Relaxed surfaces of Sr4Hf5N9 (P21/m)

Miller indices refer to the conventional cell with roughly a = 25.3 Å, b = 3.3 Å, c = 6.2 Å, beta = 101.9°. A slab's termination, or an adsorbate's site, needn't be the most stable one. Unless it was free, the lattice is the bulk crystal's, which may come from another functional.

A (40-1) slab with Hf2N4Sr2 beyond the crystal's formula (22 Hf, 40 N and 18 Sr atoms), relaxed in r2SCAN:
80
Lattice="3.3164 0 0 0 31.4175 0 0 0 27.4521" pbc="T T F"
Sr 2.487 21.194 7.213
N 0.829 19.536 7.977
Hf 2.487 17.973 8.129
N 0.829 16.673 8.229
Sr 0.829 23.728 9.69
Sr 0.829 13.099 9.765
Sr 0.829 30.635 9.849
Sr 0.829 6.187 9.87
N 2.487 25.708 10.04
N 2.487 1.324 10.119
N 2.487 8.295 10.078
Hf 0.829 20.045 10.145
N 2.487 21.38 10.107
Hf 0.829 16.369 10.214
N 2.487 18.092 10.173
Hf 0.829 9.681 10.275
N 2.487 11.254 10.254
Hf 0.829 27.133 10.283
N 2.487 28.682 10.294
Hf 0.829 2.718 10.368
N 2.487 4.293 10.374
N 2.487 14.997 10.469
N 0.829 9.926 12.319
N 0.829 20.136 12.302
N 0.829 27.221 12.33
N 0.829 2.858 12.421
Hf 2.487 11.43 12.402
Hf 2.487 21.688 12.431
Hf 2.487 4.415 12.547
Sr 2.487 25.124 12.475
Hf 2.487 28.8 12.469
Sr 2.487 0.766 12.585
Sr 2.487 7.787 12.557
N 0.829 13.044 12.562
Hf 2.487 14.684 12.555
Sr 2.487 18.14 12.616
N 0.829 23.133 12.553
N 0.829 5.866 12.746
N 0.829 30.228 12.664
N 0.829 16.129 12.751
N 2.487 11.473 14.701
N 2.487 21.736 14.706
Sr 0.829 9.462 14.836
N 2.487 28.791 14.788
N 2.487 4.469 14.899
Hf 0.829 12.919 14.897
N 2.487 14.559 14.89
Sr 0.829 19.815 14.895
Hf 0.829 23.187 14.905
Sr 0.829 26.836 14.867
Sr 0.829 2.479 14.977
Hf 0.829 5.914 15.021
N 2.487 24.744 15.031
Hf 0.829 30.219 14.983
N 2.487 0.381 15.122
N 2.487 7.467 15.15
Hf 0.829 16.172 15.05
N 2.487 17.676 15.133
N 0.829 12.605 16.984
N 0.829 23.309 17.078
Hf 2.487 24.884 17.084
Hf 2.487 0.469 17.169
Hf 2.487 11.233 17.238
N 0.829 16.348 17.198
Hf 2.487 17.921 17.178
N 0.829 30.338 17.158
N 0.829 6.222 17.345
Hf 2.487 7.557 17.307
N 0.829 9.51 17.28
N 0.829 26.278 17.333
N 0.829 1.895 17.412
N 0.829 19.307 17.374
Sr 2.487 21.415 17.582
Sr 2.487 28.384 17.603
Sr 2.487 14.503 17.687
Sr 2.487 3.874 17.762
N 2.487 10.929 19.223
Hf 0.829 9.629 19.323
N 2.487 8.067 19.475
Sr 0.829 6.408 20.239

A (40-1) slab (30 Hf, 54 N and 24 Sr atoms), relaxed in r2SCAN:
108
Lattice="3.3164 0 0 0 31.4175 0 0 0 27.9239" pbc="T T F"
Sr 2.487 8.351 7.553
Sr 2.487 15.454 7.627
Sr 2.487 1.276 7.668
N 0.829 10.544 7.748
N 0.829 3.417 7.839
Sr 2.487 25.676 7.832
N 0.829 17.656 7.909
Hf 2.487 4.832 8.043
N 0.829 6.411 8.007
Hf 2.487 11.93 7.982
N 0.829 13.531 7.994
N 0.829 27.721 7.994
N 0.829 30.719 8.146
Hf 2.487 29.192 8.203
Hf 2.487 18.956 8.27
N 0.829 23.576 8.321
N 0.829 20.591 8.366
Hf 2.487 22.182 8.436
N 2.487 12.062 10.046
N 2.487 4.999 10.099
Hf 0.829 6.569 10.193
Sr 0.829 9.982 10.199
Hf 0.829 13.625 10.17
Sr 0.829 2.927 10.306
N 2.487 8.025 10.341
Sr 0.829 16.985 10.347
N 2.487 29.346 10.253
N 2.487 15.066 10.371
N 2.487 18.968 10.421
Hf 0.829 30.946 10.357
N 2.487 0.963 10.458
N 2.487 22.12 10.474
Sr 0.829 27.306 10.463
Hf 0.829 20.416 10.614
Hf 0.829 23.921 10.6
N 2.487 25.282 10.572
N 0.829 6.638 12.481
N 0.829 13.751 12.451
Hf 2.487 8.1 12.621
Sr 2.487 11.662 12.584
Hf 2.487 15.148 12.627
N 0.829 31.011 12.621
Sr 2.487 4.617 12.668
Hf 2.487 1.089 12.796
N 0.829 9.661 12.785
N 0.829 23.998 12.755
Sr 2.487 29.018 12.819
N 0.829 2.61 12.918
N 0.829 16.853 12.882
Hf 2.487 18.552 12.862
N 0.829 20.011 12.935
Sr 2.487 22.004 12.966
Hf 2.487 25.51 12.989
N 0.829 26.991 13.059
N 2.487 8.241 14.864
Hf 0.829 9.723 14.935
N 2.487 1.206 15.006
Sr 0.829 13.229 14.957
N 2.487 15.221 14.988
N 2.487 18.38 15.042
Hf 0.829 2.727 15.128
Sr 0.829 6.215 15.105
Hf 0.829 16.681 15.062
N 2.487 25.572 15.139
N 2.487 11.235 15.169
N 2.487 4.221 15.303
Hf 0.829 20.085 15.297
Sr 0.829 23.571 15.34
Hf 0.829 27.133 15.303
Sr 0.829 30.616 15.256
N 2.487 28.595 15.442
N 2.487 21.482 15.473
Hf 2.487 11.312 17.324
Hf 2.487 14.817 17.31
N 0.829 9.951 17.352
N 0.829 13.113 17.45
N 0.829 2.852 17.466
Sr 2.487 7.927 17.461
N 0.829 16.265 17.503
Sr 2.487 0.888 17.618
Hf 2.487 4.287 17.567
Sr 2.487 18.248 17.576
N 0.829 20.167 17.553
N 0.829 27.207 17.583
N 0.829 5.887 17.671
Sr 2.487 25.251 17.725
Hf 2.487 28.664 17.731
Hf 2.487 21.607 17.754
N 0.829 30.234 17.825
N 0.829 23.171 17.878
Hf 0.829 13.051 19.488
N 2.487 11.657 19.603
N 2.487 14.642 19.558
Hf 0.829 6.041 19.721
Hf 0.829 16.277 19.654
N 2.487 4.514 19.778
N 2.487 7.512 19.93
N 2.487 21.702 19.93
Hf 0.829 23.303 19.941
N 2.487 28.822 19.916
Hf 0.829 30.401 19.881
N 2.487 17.577 20.015
N 2.487 0.398 20.085
Sr 0.829 9.556 20.092
N 2.487 24.689 20.176
Sr 0.829 2.539 20.256
Sr 0.829 19.779 20.297
Sr 0.829 26.882 20.371

A (40-1) slab with Hf4N8Sr4 beyond the crystal's formula (24 Hf, 44 N and 20 Sr atoms), relaxed in r2SCAN:
88
Lattice="3.3164 0 0 0 31.4175 0 0 0 27.7763" pbc="T T F"
Sr 2.487 28.411 7.372
Sr 2.487 21.728 7.778
N 0.829 23.78 7.972
N 0.829 26.742 8.023
Hf 2.487 25.2 8.171
N 0.829 19.762 8.318
N 0.829 16.894 8.417
Hf 2.487 18.238 8.357
Sr 0.829 6.185 9.883
Sr 0.829 13.211 9.895
Sr 0.829 30.712 9.95
N 2.487 8.393 10.07
N 2.487 1.318 10.23
N 2.487 25.474 10.2
Hf 0.829 9.764 10.29
N 2.487 11.356 10.322
Hf 0.829 27.116 10.285
N 2.487 28.563 10.315
Hf 0.829 2.709 10.41
N 2.487 4.29 10.363
Hf 0.829 16.49 10.366
N 2.487 18.216 10.427
Sr 0.829 23.421 10.434
Hf 0.829 20.042 10.505
N 2.487 21.397 10.549
N 2.487 15.113 10.641
N 0.829 9.973 12.347
N 0.829 2.871 12.466
Hf 2.487 4.411 12.544
Sr 2.487 7.842 12.509
Hf 2.487 11.475 12.47
N 0.829 27.199 12.483
Hf 2.487 28.743 12.627
Sr 2.487 0.746 12.68
N 0.829 5.909 12.679
N 0.829 13.082 12.685
Hf 2.487 14.72 12.727
N 0.829 20.098 12.689
Sr 2.487 25.173 12.75
N 0.829 30.202 12.808
Sr 2.487 18.111 12.913
Hf 2.487 21.62 12.893
N 0.829 16.132 13.005
N 0.829 23.095 12.983
N 2.487 4.507 14.794
N 2.487 11.471 14.771
Hf 0.829 5.982 14.883
Sr 0.829 9.491 14.863
Sr 0.829 2.429 15.027
Hf 0.829 12.882 15.05
N 2.487 28.817 14.968
N 2.487 7.504 15.088
N 2.487 14.52 15.091
N 2.487 21.693 15.097
Sr 0.829 26.856 15.096
Hf 0.829 30.276 15.149
Hf 0.829 23.191 15.232
N 2.487 0.403 15.293
Hf 0.829 16.127 15.306
Sr 0.829 19.76 15.268
N 2.487 24.731 15.31
N 2.487 17.629 15.429
N 0.829 12.489 17.135
N 0.829 6.205 17.227
Sr 2.487 4.181 17.342
Hf 2.487 7.56 17.271
N 0.829 9.387 17.349
Hf 2.487 11.113 17.41
N 0.829 23.312 17.414
Hf 2.487 24.893 17.367
Hf 2.487 0.486 17.491
N 0.829 16.246 17.454
Hf 2.487 17.838 17.486
N 0.829 26.284 17.547
N 0.829 30.456 17.461
N 0.829 2.128 17.576
N 0.829 19.209 17.707
Sr 2.487 28.308 17.827
Sr 2.487 14.391 17.882
Sr 2.487 21.417 17.894
Hf 0.829 9.364 19.419
N 2.487 10.708 19.359
N 2.487 7.84 19.458
Hf 0.829 2.402 19.606
N 2.487 0.86 19.754
N 2.487 3.822 19.804
Sr 0.829 5.874 19.998
Sr 0.829 30.608 20.404

A (40-1) slab with Hf3N7Sr4 beyond the crystal's formula (28 Hf, 52 N and 24 Sr atoms), relaxed in r2SCAN:
104
Lattice="3.3164 0 0 0 31.4175 0 0 0 27.875" pbc="T T F"
Sr 2.487 18.852 7.042
Sr 2.487 12.094 7.503
Sr 2.487 5.054 7.645
N 0.829 14.26 7.713
N 0.829 7.19 7.816
N 0.829 17.226 7.833
Sr 2.487 29.456 7.845
Hf 2.487 15.627 7.925
N 0.829 0.114 8.017
Hf 2.487 8.603 8.013
N 0.829 10.175 7.968
N 0.829 3.102 8.149
Hf 2.487 1.562 8.207
N 0.829 27.498 8.417
N 0.829 24.637 8.525
Hf 2.487 25.96 8.452
Sr 0.829 20.982 9.922
N 2.487 15.911 9.964
Hf 0.829 17.502 10.029
N 2.487 8.788 10.069
Hf 0.829 10.36 10.154
Sr 0.829 13.765 10.161
N 2.487 18.972 10.218
N 2.487 1.725 10.26
Hf 0.829 3.326 10.349
Sr 0.829 6.716 10.283
N 2.487 11.82 10.281
N 2.487 4.758 10.454
Hf 0.829 24.211 10.463
N 2.487 25.938 10.53
Sr 0.829 31.113 10.481
Hf 0.829 27.747 10.604
N 2.487 22.849 10.742
N 2.487 29.097 10.652
N 0.829 17.621 12.303
N 0.829 10.454 12.434
Hf 2.487 19.054 12.437
Sr 2.487 15.52 12.474
N 0.829 3.398 12.618
Sr 2.487 8.427 12.632
Hf 2.487 11.921 12.574
N 0.829 13.491 12.708
N 0.829 20.73 12.707
Sr 2.487 1.403 12.823
Hf 2.487 4.895 12.778
Hf 2.487 22.384 12.821
N 0.829 27.775 12.807
N 0.829 6.419 12.89
Sr 2.487 25.771 13.019
Hf 2.487 29.289 13.013
N 0.829 23.785 13.13
N 0.829 30.787 13.083
N 2.487 19.079 14.745
N 2.487 12.077 14.792
Hf 0.829 13.575 14.862
Sr 0.829 17.092 14.856
N 2.487 5.027 14.985
Hf 0.829 6.551 15.097
Sr 0.829 10.043 15.052
N 2.487 15.089 15.068
Hf 0.829 20.48 15.054
Sr 0.829 3.02 15.243
N 2.487 22.134 15.168
N 2.487 29.373 15.167
N 2.487 8.048 15.257
Hf 0.829 30.943 15.301
N 2.487 0.992 15.441
Hf 0.829 23.81 15.438
Sr 0.829 27.343 15.402
N 2.487 25.242 15.572
N 0.829 20.014 17.133
N 0.829 13.767 17.224
Hf 2.487 15.117 17.271
N 0.829 16.926 17.345
N 0.829 6.688 17.421
Sr 2.487 11.75 17.394
Hf 2.487 18.652 17.412
Hf 2.487 8.12 17.526
Sr 2.487 4.73 17.593
N 0.829 9.721 17.615
N 0.829 31.044 17.594
Hf 2.487 1.087 17.721
N 0.829 23.892 17.657
Sr 2.487 29.099 17.714
N 0.829 2.658 17.806
Hf 2.487 25.362 17.846
N 0.829 26.953 17.911
Sr 2.487 21.882 17.953
Hf 0.829 16.904 19.423
N 2.487 18.227 19.35
N 2.487 15.365 19.458
N 2.487 8.344 19.726
Hf 0.829 9.885 19.668
N 2.487 1.271 19.907
Hf 0.829 2.843 19.862
N 2.487 11.332 19.858
Hf 0.829 27.236 19.95
Sr 0.829 13.408 20.03
N 2.487 25.637 20.043
N 2.487 4.256 20.059
Sr 0.829 6.392 20.23
N 2.487 28.604 20.162
Sr 0.829 30.77 20.372
Sr 0.829 24.012 20.833

A (40-1) slab with Hf5N7Sr4 beyond the crystal's formula (30 Hf, 52 N and 24 Sr atoms), relaxed in r2SCAN:
106
Lattice="3.3164 0 0 0 31.4175 0 0 0 27.9239" pbc="T T F"
Sr 2.487 1.55 7.625
Sr 2.487 8.419 7.643
Sr 2.487 15.394 7.648
Sr 2.487 25.28 7.7
N 0.829 10.51 7.849
N 0.829 3.489 7.863
N 0.829 17.54 7.912
N 0.829 30.775 7.978
Hf 2.487 4.961 8.135
N 0.829 6.463 8.106
Hf 2.487 11.91 8.079
N 0.829 13.481 8.068
Hf 2.487 29.537 8.129
N 0.829 23.448 8.2
Hf 2.487 18.852 8.265
N 0.829 20.467 8.331
Hf 2.487 22.009 8.374
N 2.487 12.043 10.14
N 2.487 29.431 10.118
N 2.487 5.052 10.185
Hf 0.829 6.623 10.337
Sr 0.829 9.996 10.327
Hf 0.829 13.598 10.255
Sr 0.829 27.263 10.27
N 2.487 1.024 10.416
Sr 0.829 3.015 10.358
N 2.487 15.03 10.434
Sr 0.829 16.93 10.365
N 2.487 18.9 10.423
N 2.487 22.052 10.409
N 2.487 25.232 10.408
Hf 0.829 31.048 10.423
N 2.487 8.059 10.479
Hf 0.829 23.836 10.493
Hf 0.829 20.353 10.588
N 0.829 13.734 12.52
N 0.829 31.025 12.547
N 0.829 6.652 12.597
N 0.829 23.982 12.636
Sr 2.487 11.653 12.705
Hf 2.487 15.139 12.681
Sr 2.487 28.985 12.718
Hf 2.487 1.133 12.803
Sr 2.487 4.656 12.756
Hf 2.487 8.13 12.767
Hf 2.487 18.532 12.843
Hf 2.487 25.494 12.822
N 0.829 2.623 12.938
N 0.829 9.664 12.93
N 0.829 16.841 12.898
N 0.829 19.993 12.909
Sr 2.487 21.985 12.893
N 0.829 26.988 12.878
N 2.487 1.192 14.985
N 2.487 8.245 15.046
Sr 0.829 13.248 15.031
N 2.487 15.24 15.015
N 2.487 18.392 15.026
N 2.487 25.569 14.994
Hf 0.829 2.682 15.121
Hf 0.829 9.739 15.102
Hf 0.829 16.701 15.081
Sr 0.829 6.248 15.206
Hf 0.829 20.094 15.243
Sr 0.829 23.58 15.219
Hf 0.829 27.103 15.157
Sr 0.829 30.577 15.168
N 2.487 11.25 15.288
N 2.487 28.581 15.327
N 2.487 4.208 15.376
N 2.487 21.499 15.404
Hf 2.487 14.88 17.336
Hf 2.487 11.397 17.43
N 0.829 27.174 17.445
N 0.829 2.792 17.508
Hf 2.487 4.185 17.501
N 0.829 10.001 17.516
N 0.829 13.181 17.515
N 0.829 16.333 17.501
N 0.829 20.203 17.49
Sr 2.487 0.8 17.566
Sr 2.487 18.303 17.559
Sr 2.487 25.237 17.597
Hf 2.487 28.61 17.587
Sr 2.487 7.97 17.654
Hf 2.487 21.635 17.669
N 0.829 30.181 17.739
N 0.829 5.802 17.806
N 0.829 23.19 17.784
Hf 0.829 13.224 19.55
N 2.487 14.766 19.593
N 2.487 11.785 19.724
Hf 0.829 16.381 19.658
Hf 0.829 5.696 19.795
Hf 0.829 23.323 19.845
N 2.487 28.77 19.818
Hf 0.829 30.272 19.789
N 2.487 4.458 19.946
N 2.487 21.752 19.856
N 2.487 17.693 20.012
N 2.487 0.326 20.061
N 2.487 24.723 20.075
Sr 0.829 9.953 20.224
Sr 0.829 2.265 20.299
Sr 0.829 19.839 20.276
Sr 0.829 26.814 20.28

A (40-1) slab with Sr2 beyond the crystal's formula (30 Hf, 54 N and 26 Sr atoms), relaxed in r2SCAN:
110
Lattice="3.3164 0 0 0 31.4175 0 0 0 32.3462" pbc="T T F"
Sr 0.829 23.788 7.401
Sr 2.487 28.364 9.714
Sr 2.487 4.005 9.835
Sr 2.487 21.136 9.84
N 0.829 23.472 9.839
Sr 2.487 14.21 10.035
N 0.829 30.509 9.961
N 0.829 6.196 10.118
Hf 2.487 0.488 10.2
N 0.829 2.078 10.209
N 0.829 16.25 10.209
Hf 2.487 24.924 10.282
N 0.829 26.411 10.261
Hf 2.487 17.711 10.415
N 0.829 19.24 10.357
Hf 2.487 7.498 10.479
N 0.829 12.115 10.527
N 0.829 9.131 10.573
Hf 2.487 10.72 10.641
N 2.487 0.615 12.262
N 2.487 24.974 12.324
Hf 0.829 2.179 12.388
Sr 0.829 29.959 12.418
N 2.487 17.888 12.465
Sr 0.829 22.889 12.474
Hf 0.829 26.576 12.469
N 2.487 3.617 12.585
Sr 0.829 5.532 12.559
N 2.487 7.512 12.631
Hf 0.829 19.484 12.565
N 2.487 20.937 12.639
N 2.487 28.006 12.583
N 2.487 10.662 12.679
Sr 0.829 15.844 12.674
Hf 0.829 8.959 12.823
Hf 0.829 12.46 12.8
N 2.487 13.821 12.777
N 0.829 2.305 14.666
N 0.829 26.615 14.709
Sr 2.487 0.22 14.804
Hf 2.487 3.705 14.844
N 0.829 19.569 14.823
Sr 2.487 24.579 14.894
Hf 2.487 28.089 14.866
N 0.829 12.541 14.957
Sr 2.487 17.572 15.023
Hf 2.487 21.066 14.997
N 0.829 29.64 15.012
N 0.829 5.406 15.093
Hf 2.487 7.1 15.07
N 0.829 8.561 15.142
N 0.829 22.581 15.116
Sr 2.487 10.55 15.172
Hf 2.487 14.049 15.181
N 0.829 15.535 15.256
N 2.487 28.223 17.09
Sr 0.829 1.79 17.174
N 2.487 3.779 17.204
N 2.487 21.177 17.231
Hf 0.829 29.709 17.166
Hf 0.829 5.24 17.277
N 2.487 6.934 17.254
N 2.487 14.118 17.334
Hf 0.829 22.692 17.349
Sr 0.829 26.186 17.324
N 2.487 31.217 17.39
Hf 0.829 8.636 17.502
Sr 0.829 12.12 17.543
Hf 0.829 15.669 17.48
Sr 0.829 19.179 17.452
N 2.487 24.189 17.524
N 2.487 17.143 17.637
N 2.487 10.035 17.68
Hf 2.487 3.381 19.523
Hf 2.487 31.298 19.546
N 0.829 29.937 19.569
N 0.829 1.678 19.667
N 0.829 4.828 19.715
N 0.829 22.821 19.707
Sr 2.487 27.913 19.672
Sr 2.487 6.808 19.788
N 0.829 8.724 19.761
N 0.829 15.751 19.763
Hf 2.487 24.274 19.781
Sr 2.487 13.799 19.928
Hf 2.487 17.181 19.877
Sr 2.487 20.869 19.873
N 0.829 25.87 19.881
Hf 2.487 10.162 19.958
N 0.829 18.784 20.022
N 0.829 11.725 20.084
Hf 0.829 1.621 21.705
N 2.487 0.225 21.819
N 2.487 3.209 21.773
Hf 0.829 4.842 21.867
Hf 0.829 26.046 21.932
N 2.487 24.518 21.989
N 2.487 10.262 22.138
Hf 0.829 11.853 22.146
N 2.487 17.346 22.085
Hf 0.829 18.834 22.064
N 2.487 27.508 22.137
N 2.487 6.144 22.228
Sr 0.829 29.548 22.312
N 2.487 13.249 22.386
Sr 0.829 8.336 22.511
N 2.487 20.286 22.507
Sr 0.829 22.622 22.506
Sr 0.829 15.394 22.632
Sr 2.487 19.969 24.945

A (40-1) slab with Hf5N7Sr4 beyond the crystal's formula (30 Hf, 52 N and 24 Sr atoms), relaxed in r2SCAN:
106
Lattice="3.3164 0 0 0 31.4175 0 0 0 27.9239" pbc="T T F"
Sr 2.487 8.566 7.518
Sr 2.487 15.49 7.624
Sr 2.487 0.972 7.65
N 0.829 10.548 7.729
N 0.829 6.392 7.891
N 0.829 17.644 7.904
Sr 2.487 25.6 7.863
Hf 2.487 12.001 7.993
N 0.829 13.533 7.983
N 0.829 27.656 8.021
Hf 2.487 5.148 8.053
N 0.829 30.631 8.122
Hf 2.487 29.076 8.234
Hf 2.487 18.952 8.274
N 0.829 23.554 8.326
N 0.829 20.574 8.368
Hf 2.487 22.149 8.438
N 2.487 5.056 10.045
N 2.487 12.09 10.044
Sr 0.829 10.043 10.219
Hf 0.829 13.657 10.196
Sr 0.829 2.902 10.268
Hf 0.829 6.661 10.331
N 2.487 8.062 10.302
Sr 0.829 16.992 10.35
N 2.487 29.302 10.276
N 2.487 0.934 10.41
N 2.487 15.083 10.367
N 2.487 18.961 10.425
Hf 0.829 30.891 10.395
N 2.487 22.101 10.477
Sr 0.829 27.253 10.501
Hf 0.829 20.407 10.624
Hf 0.829 23.872 10.6
N 2.487 25.25 10.594
N 0.829 13.763 12.443
N 0.829 6.654 12.453
Sr 2.487 11.696 12.593
Hf 2.487 15.173 12.64
N 0.829 31.003 12.617
Sr 2.487 4.604 12.683
Hf 2.487 8.18 12.685
Hf 2.487 1.09 12.789
N 0.829 9.681 12.783
N 0.829 23.971 12.763
Sr 2.487 28.997 12.84
N 0.829 2.61 12.887
N 0.829 16.856 12.883
Hf 2.487 18.546 12.858
N 0.829 20.003 12.945
Sr 2.487 21.979 12.973
Hf 2.487 25.455 12.957
N 0.829 26.969 13.073
N 2.487 8.264 14.851
N 2.487 1.205 15.037
Hf 0.829 9.778 14.967
Sr 0.829 13.254 14.951
N 2.487 15.23 14.979
N 2.487 18.377 15.041
Hf 0.829 2.725 15.135
Sr 0.829 6.236 15.083
Hf 0.829 16.687 15.066
N 2.487 25.552 15.141
N 2.487 11.262 15.161
Hf 0.829 27.053 15.239
Sr 0.829 30.629 15.241
N 2.487 4.229 15.307
Hf 0.829 20.06 15.284
Sr 0.829 23.537 15.331
N 2.487 21.47 15.481
N 2.487 28.579 15.471
N 0.829 9.983 17.33
Hf 2.487 11.361 17.324
Hf 2.487 14.826 17.3
Sr 2.487 7.98 17.423
N 0.829 13.132 17.447
N 0.829 2.881 17.513
Hf 2.487 4.342 17.529
N 0.829 16.272 17.498
N 0.829 5.931 17.648
Sr 2.487 18.241 17.574
N 0.829 20.149 17.557
N 0.829 27.171 17.622
Hf 2.487 28.572 17.593
Sr 2.487 0.914 17.656
Hf 2.487 21.576 17.728
Sr 2.487 25.19 17.704
N 0.829 23.143 17.88
N 0.829 30.177 17.879
Hf 0.829 13.084 19.486
N 2.487 11.679 19.598
N 2.487 14.659 19.556
Hf 0.829 6.157 19.69
Hf 0.829 16.281 19.65
N 2.487 4.602 19.802
N 2.487 7.577 19.903
N 2.487 21.7 19.94
Hf 0.829 23.232 19.931
Hf 0.829 30.085 19.871
N 2.487 17.589 20.02
N 2.487 28.841 20.033
Sr 0.829 9.633 20.061
N 2.487 24.685 20.195
Sr 0.829 2.843 20.274
Sr 0.829 19.742 20.3
Sr 0.829 26.667 20.405

A (40-1) slab with Hf3N7Sr6 beyond the crystal's formula (28 Hf, 52 N and 26 Sr atoms), relaxed in r2SCAN:
106
Lattice="3.3164 0 0 0 31.4175 0 0 0 32.3462" pbc="T T F"
Sr 0.829 23.733 7.404
Sr 2.487 3.592 9.276
Sr 2.487 28.288 9.703
N 0.829 23.422 9.839
Sr 2.487 21.099 9.855
N 0.829 30.415 9.95
N 0.829 1.963 10.07
Sr 2.487 14.173 10.074
Hf 2.487 0.373 10.166
N 0.829 26.356 10.241
N 0.829 16.244 10.258
Hf 2.487 24.875 10.279
Hf 2.487 17.682 10.447
N 0.829 19.224 10.386
N 0.829 12.217 10.644
Hf 2.487 10.68 10.68
N 0.829 9.357 10.757
N 2.487 0.653 12.204
Sr 0.829 5.718 12.153
Hf 0.829 2.243 12.269
N 2.487 24.947 12.319
Sr 0.829 29.932 12.404
N 2.487 3.711 12.457
N 2.487 17.868 12.499
Sr 0.829 22.862 12.479
Hf 0.829 26.553 12.454
N 2.487 27.987 12.542
Hf 0.829 19.463 12.587
Hf 0.829 8.941 12.696
Sr 0.829 15.833 12.719
N 2.487 20.916 12.66
N 2.487 10.663 12.759
Hf 0.829 12.467 12.829
N 2.487 13.818 12.88
N 2.487 7.58 12.977
N 0.829 2.362 14.541
Sr 2.487 0.265 14.716
Hf 2.487 3.796 14.673
N 0.829 26.617 14.684
N 0.829 19.557 14.844
Hf 2.487 28.099 14.841
N 0.829 5.467 14.943
Sr 2.487 24.576 14.883
N 0.829 12.5 15.034
Hf 2.487 21.056 15.005
N 0.829 29.656 14.958
Hf 2.487 7.12 15.055
Sr 2.487 17.554 15.055
N 0.829 22.575 15.112
Hf 2.487 14.009 15.231
Sr 2.487 10.501 15.251
N 0.829 15.513 15.306
N 0.829 8.519 15.363
N 2.487 3.821 16.983
N 2.487 28.245 17.04
Sr 0.829 1.84 17.095
Hf 0.829 29.749 17.115
N 2.487 21.183 17.234
Hf 0.829 5.221 17.291
Hf 0.829 22.702 17.341
Sr 0.829 26.204 17.291
N 2.487 31.258 17.312
N 2.487 6.874 17.403
N 2.487 14.102 17.389
Hf 0.829 15.659 17.506
Sr 0.829 19.182 17.464
N 2.487 24.201 17.502
Sr 0.829 12.075 17.63
Hf 0.829 8.545 17.673
N 2.487 17.14 17.662
N 2.487 9.979 17.806
N 0.829 4.761 19.369
N 0.829 29.94 19.467
Hf 2.487 31.29 19.517
N 0.829 1.677 19.588
Hf 2.487 3.399 19.65
Sr 2.487 27.924 19.627
N 0.829 22.842 19.686
N 0.829 15.771 19.804
Hf 2.487 24.295 19.76
N 0.829 25.889 19.847
N 0.829 8.629 19.889
Sr 2.487 13.826 19.942
Hf 2.487 17.205 19.892
Sr 2.487 20.896 19.867
N 0.829 18.811 20.027
Hf 2.487 10.098 20.077
N 0.829 11.687 20.142
Sr 2.487 6.622 20.193
N 2.487 2.984 21.59
N 2.487 0.124 21.702
Hf 0.829 1.661 21.667
Hf 0.829 26.076 21.9
N 2.487 24.533 21.96
N 2.487 17.402 22.105
Hf 0.829 18.883 22.067
N 2.487 27.514 22.089
Hf 0.829 11.968 22.181
N 2.487 10.377 22.276
Sr 0.829 29.585 22.273
N 2.487 13.343 22.396
N 2.487 20.336 22.507
Sr 0.829 22.659 22.491
Sr 0.829 15.47 22.643
Sr 0.829 8.748 23.07
Sr 2.487 20.025 24.942
